Relaxed structures: P63/mmc Re(0001) on I4/mmm Ba2ZrO4(110)

12 cells of Re(0001) on 2 of Ba2ZrO4(110), with [5-1-40] along [1-1-1]; the film is strained by +2.7% and −1.7% in the plane and −0.3% along its normal. The learned potential PET-MAD placed the film on the substrate, for up to three pairs of terminations. DFT then relaxed up to 6 Å on each side of the interface, with the rest of the substrate held and the rest of the film rigid, and the same atoms of each slab alone.

The interface (Ba28O56Re72Zr14), relaxed in r2SCAN+rVV10:
170
Lattice="2.9569 6.7154 0 -8.8706 6.7154 0 0 0 46.08" pbc="T T F"
O -4.885 6.72 6.705
O 1.029 6.72 6.705
O 0.184 2.02 7.738
O -2.772 4.699 7.726
Zr -3.233 6.717 7.747
Zr 2.681 6.717 7.747
O -2.773 8.736 7.738
O -5.729 11.415 7.726
Ba -6.04 4.666 7.781
Ba -0.126 4.666 7.781
Ba -6.041 8.771 7.785
Ba -0.127 8.771 7.785
O -7.26 6.716 9.126
O -1.346 6.716 9.126
O -4.276 6.713 9.423
O 1.638 6.713 9.423
Ba 0.011 1.976 10.743
O -5.917 4.588 10.69
O -0.003 4.588 10.69
Ba -2.942 4.741 10.744
Zr -5.942 6.715 10.698
Zr -0.029 6.715 10.698
Ba -2.946 8.691 10.743
O -5.91 8.842 10.691
O 0.004 8.842 10.691
Ba -5.899 11.457 10.744
O -7.392 6.715 12.207
O -4.435 6.715 12.207
O -1.478 6.715 12.207
O 1.478 6.715 12.207
Zr 0 0 13.686
O 0 2.119 13.686
O -2.957 4.597 13.686
Ba -5.914 4.733 13.686
Ba 0 4.733 13.686
Zr -2.957 6.715 13.686
Ba -5.914 8.698 13.686
Ba 0 8.698 13.686
O -2.957 8.834 13.686
O -5.914 11.312 13.686
O -7.392 6.715 15.164
O -4.435 6.715 15.164
O -1.478 6.715 15.164
O 1.478 6.715 15.164
Ba 0 1.982 16.642
O -5.914 4.597 16.642
O 0 4.597 16.642
Ba -2.957 4.733 16.642
Zr -5.914 6.715 16.642
Zr 0 6.715 16.642
Ba -2.957 8.698 16.642
O -5.914 8.834 16.642
O 0 8.834 16.642
Ba -5.914 11.448 16.642
O -7.392 6.715 18.121
O -4.435 6.715 18.121
O -1.478 6.715 18.121
O 1.478 6.715 18.121
Zr 0 0 19.599
O 0 2.119 19.599
O -2.957 4.597 19.599
Ba -5.914 4.733 19.599
Ba 0 4.733 19.599
Zr -2.957 6.715 19.599
Ba -5.914 8.698 19.599
Ba 0 8.698 19.599
O -2.957 8.834 19.599
O -5.914 11.312 19.599
O -7.392 6.715 21.078
O -4.435 6.715 21.078
O -1.478 6.715 21.078
O 1.478 6.715 21.078
Ba -0.012 1.968 22.519
O -5.859 4.602 22.546
O -0.052 4.617 22.525
Ba -2.944 4.721 22.47
Ba -2.937 8.675 22.467
O -5.901 8.827 22.48
O -0.045 8.828 22.461
Ba -5.926 11.47 22.506
Zr -5.923 6.731 22.577
Zr 0.007 6.722 22.572
O 1.468 6.713 24.021
O -7.281 6.694 24.141
O -1.446 6.833 24.148
O -4.431 6.881 24.13
O 0.079 2.009 25.128
O -2.908 4.625 25.052
O -5.879 11.373 25.096
Ba -5.934 4.561 25.358
Ba 0.012 4.593 25.388
Ba -5.976 8.838 25.384
Ba 0.026 8.797 25.418
Zr -2.967 6.607 25.522
Zr 2.932 6.693 25.539
O -2.808 8.665 25.962
O 1.157 6.755 26.833
O -4.455 6.066 27.124
Re -2.673 8.763 28.187
Re -0.971 1.365 28.427
Re -7.568 6.447 28.431
Re -0.412 6.875 28.391
Re -5.394 4.765 28.518
Re 1.768 5.293 28.454
Re -2.807 5.835 28.473
Re -5.132 7.594 28.488
Re -7.375 9.189 28.547
Re -3.201 3.059 28.554
Re -0.749 4.103 28.568
Re -4.92 10.394 28.551
Re 2.675 6.616 30.53
Re -2.037 7.229 30.497
Re -0.05 2.685 30.623
Re -2.293 4.392 30.632
Re 0.183 5.513 30.574
Re -4.489 6.065 30.599
Re -6.703 7.742 30.598
Re 0.44 8.283 30.563
Re -4.211 8.864 30.555
Re -1.795 9.958 30.583
Re -6.471 10.56 30.626
Re -4.005 11.675 30.595
Re -0.945 1.379 32.897
Re -3.156 3.064 32.886
Re -0.694 4.176 32.898
Re -5.375 4.746 32.887
Re 1.764 5.306 32.891
Re -2.908 5.873 32.878
Re -7.598 6.423 32.893
Re -0.462 6.975 32.873
Re -5.131 7.547 32.878
Re -2.66 8.656 32.899
Re -7.343 9.216 32.904
Re -4.876 10.339 32.89
Re -0.047 2.712 35.047
Re -2.264 4.391 35.047
Re 0.2 5.51 35.047
Re -4.482 6.07 35.047
Re 2.664 6.63 35.047
Re -2.018 7.189 35.047
Re -6.7 7.749 35.047
Re 0.446 8.308 35.047
Re -4.236 8.868 35.047
Re -1.772 9.987 35.047
Re -6.453 10.547 35.047
Re -3.989 11.666 35.047
Re -0.94 1.396 37.303
Re -3.158 3.075 37.303
Re -0.694 4.194 37.303
Re -5.375 4.754 37.303
Re 1.77 5.313 37.303
Re -2.911 5.873 37.303
Re -7.593 6.433 37.303
Re -0.447 6.992 37.303
Re -5.129 7.552 37.303
Re -2.665 8.671 37.303
Re -7.347 9.231 37.303
Re -4.883 10.35 37.303
Re -0.052 2.718 39.411
Re -2.27 4.397 39.411
Re 0.194 5.516 39.411
Re -4.488 6.076 39.411
Re 2.658 6.635 39.411
Re -2.023 7.195 39.411
Re -6.705 7.755 39.411
Re 0.441 8.314 39.411
Re -4.241 8.874 39.411
Re -1.777 9.993 39.411
Re -6.459 10.553 39.411
Re -3.995 11.672 39.411

The strained slab of P63/mmc Re(0001) alone (Re72), relaxed in r2SCAN+rVV10:
72
Lattice="2.9569 6.7154 0 -8.8706 6.7154 0 0 0 24" pbc="T T F"
Re -0.953 1.393 6.553
Re -3.17 3.072 6.553
Re -0.706 4.191 6.553
Re -5.389 4.75 6.553
Re 1.758 5.31 6.553
Re -2.924 5.87 6.553
Re -7.605 6.43 6.553
Re -0.461 6.989 6.553
Re -5.142 7.549 6.553
Re -2.677 8.668 6.553
Re -7.36 9.227 6.553
Re -4.896 10.347 6.553
Re -0.054 2.71 8.637
Re -2.271 4.389 8.637
Re 0.193 5.508 8.637
Re -4.489 6.068 8.637
Re 2.657 6.628 8.637
Re -2.025 7.187 8.637
Re -6.707 7.747 8.637
Re 0.439 8.306 8.637
Re -4.242 8.866 8.637
Re -1.778 9.985 8.637
Re -6.46 10.545 8.637
Re -3.996 11.664 8.637
Re -0.959 1.39 10.945
Re -3.177 3.069 10.945
Re -0.713 4.189 10.945
Re -5.394 4.748 10.945
Re 1.751 5.308 10.945
Re -2.93 5.867 10.945
Re -7.612 6.427 10.945
Re -0.466 6.987 10.945
Re -5.148 7.546 10.945
Re -2.684 8.665 10.945
Re -7.366 9.225 10.945
Re -4.902 10.344 10.945
Re -0.057 2.717 13.1
Re -2.275 4.396 13.1
Re 0.189 5.516 13.1
Re -4.493 6.075 13.1
Re 2.653 6.635 13.1
Re -2.029 7.194 13.1
Re -6.71 7.754 13.1
Re 0.435 8.314 13.1
Re -4.246 8.873 13.1
Re -1.782 9.992 13.1
Re -6.464 10.552 13.1
Re -4 11.671 13.1
Re -0.951 1.401 15.355
Re -3.168 3.08 15.355
Re -0.705 4.199 15.355
Re -5.386 4.759 15.355
Re 1.76 5.319 15.355
Re -2.922 5.878 15.355
Re -7.604 6.438 15.355
Re -0.458 6.997 15.355
Re -5.14 7.557 15.355
Re -2.676 8.676 15.355
Re -7.357 9.236 15.355
Re -4.893 10.355 15.355
Re -0.063 2.723 17.464
Re -2.28 4.402 17.464
Re 0.183 5.521 17.464
Re -4.498 6.081 17.464
Re 2.648 6.64 17.464
Re -2.034 7.2 17.464
Re -6.716 7.76 17.464
Re 0.43 8.319 17.464
Re -4.252 8.879 17.464
Re -1.788 9.998 17.464
Re -6.469 10.558 17.464
Re -4.005 11.677 17.464
